Relaxed structures: Im-3m Ra(110) on Im-3m W(110)

4 cells of Ra(110) on 11 of W(110), with [001] along [1-13]; the film is strained by +0.8% and +0.8% in the plane and +0.1% along its normal. The learned potential PET-MAD placed the film on the substrate, for up to three pairs of terminations. DFT then relaxed up to 6 Å on each side of the interface, with the rest of the substrate held and the rest of the film rigid, and the same atoms of each slab alone.

The interface (Ra16W66), relaxed in r2SCAN+rVV10:
82
Lattice="0.9119 5.1584 0 -14.5901 2.5792 0 0 0 38.4" pbc="T T F"
W -7.294 1.292 6.615
W -4.559 1.292 6.615
W -1.823 1.292 6.615
W -13.677 3.871 6.615
W -10.942 3.871 6.615
W -8.206 3.871 6.615
W -5.47 3.871 6.615
W -2.735 3.871 6.615
W 0.001 3.872 6.615
W -11.854 6.451 6.615
W -9.118 6.451 6.615
W 0.001 0.001 8.766
W -11.853 2.58 8.766
W -9.118 2.58 8.766
W -6.382 2.58 8.766
W -3.646 2.58 8.766
W -0.911 2.58 8.766
W -12.765 5.16 8.766
W -10.029 5.16 8.766
W -7.294 5.16 8.766
W -4.558 5.16 8.766
W -1.822 5.16 8.766
W -7.295 1.29 10.994
W -4.559 1.29 10.994
W -1.824 1.29 10.994
W -13.678 3.869 10.994
W -10.943 3.869 10.994
W -8.207 3.869 10.994
W -5.471 3.869 10.994
W -2.736 3.869 10.994
W 0 3.869 10.994
W -11.854 6.448 10.994
W -9.119 6.448 10.994
W -0.002 0.001 13.229
W -11.855 2.578 13.228
W -9.118 2.579 13.228
W -6.385 2.579 13.228
W -3.648 2.58 13.228
W -0.911 2.578 13.23
W -12.766 5.158 13.228
W -10.032 5.159 13.229
W -7.295 5.158 13.227
W -4.559 5.158 13.229
W -1.825 5.158 13.228
W -4.563 1.287 15.464
W -1.819 1.295 15.47
W -13.683 3.864 15.469
W -10.94 3.871 15.464
W -8.209 3.87 15.465
W -5.468 3.87 15.468
W -2.737 3.862 15.468
W 0 3.869 15.464
W -9.122 6.447 15.467
W -6.383 6.446 15.465
W -11.854 6.455 15.468
W -9.118 2.593 17.625
W -6.386 2.565 17.623
W -1.822 5.15 17.595
W -12.77 5.165 17.596
W -0.004 0.012 17.677
W -11.845 2.57 17.672
W -3.657 2.589 17.673
W -0.909 2.568 17.676
W -10.037 5.156 17.655
W -7.295 5.159 17.662
W -4.555 5.16 17.656
Ra -5.704 3.556 20.692
Ra -12.997 4.81 20.694
Ra -1.602 5.479 20.694
Ra -8.905 6.705 20.693
Ra -2.321 2.939 24.475
Ra -9.633 4.194 24.483
Ra -5.512 6.163 24.476
Ra -12.821 7.428 24.48
Ra -5.962 3.569 28.137
Ra -13.257 4.858 28.137
Ra -1.859 5.503 28.137
Ra -9.154 6.793 28.137
Ra -1.859 2.846 31.842
Ra -9.154 4.136 31.842
Ra -5.05 6.07 31.842
Ra -12.345 7.36 31.842

The strained slab of Im-3m Ra(110) alone (Ra16), relaxed in r2SCAN+rVV10:
16
Lattice="0.9119 5.1584 0 -14.5901 2.5792 0 0 0 25.6" pbc="T T F"
Ra -5.489 3.489 7.248
Ra -12.792 4.774 7.237
Ra -1.391 5.422 7.246
Ra -8.689 6.708 7.229
Ra -2.323 2.917 10.949
Ra -9.624 4.207 10.942
Ra -5.519 6.143 10.947
Ra -12.807 7.433 10.944
Ra -5.983 3.551 14.666
Ra -13.278 4.841 14.666
Ra -1.88 5.486 14.666
Ra -9.175 6.775 14.666
Ra -1.88 2.829 18.371
Ra -9.175 4.118 18.371
Ra -5.072 6.053 18.371
Ra -12.367 7.342 18.371
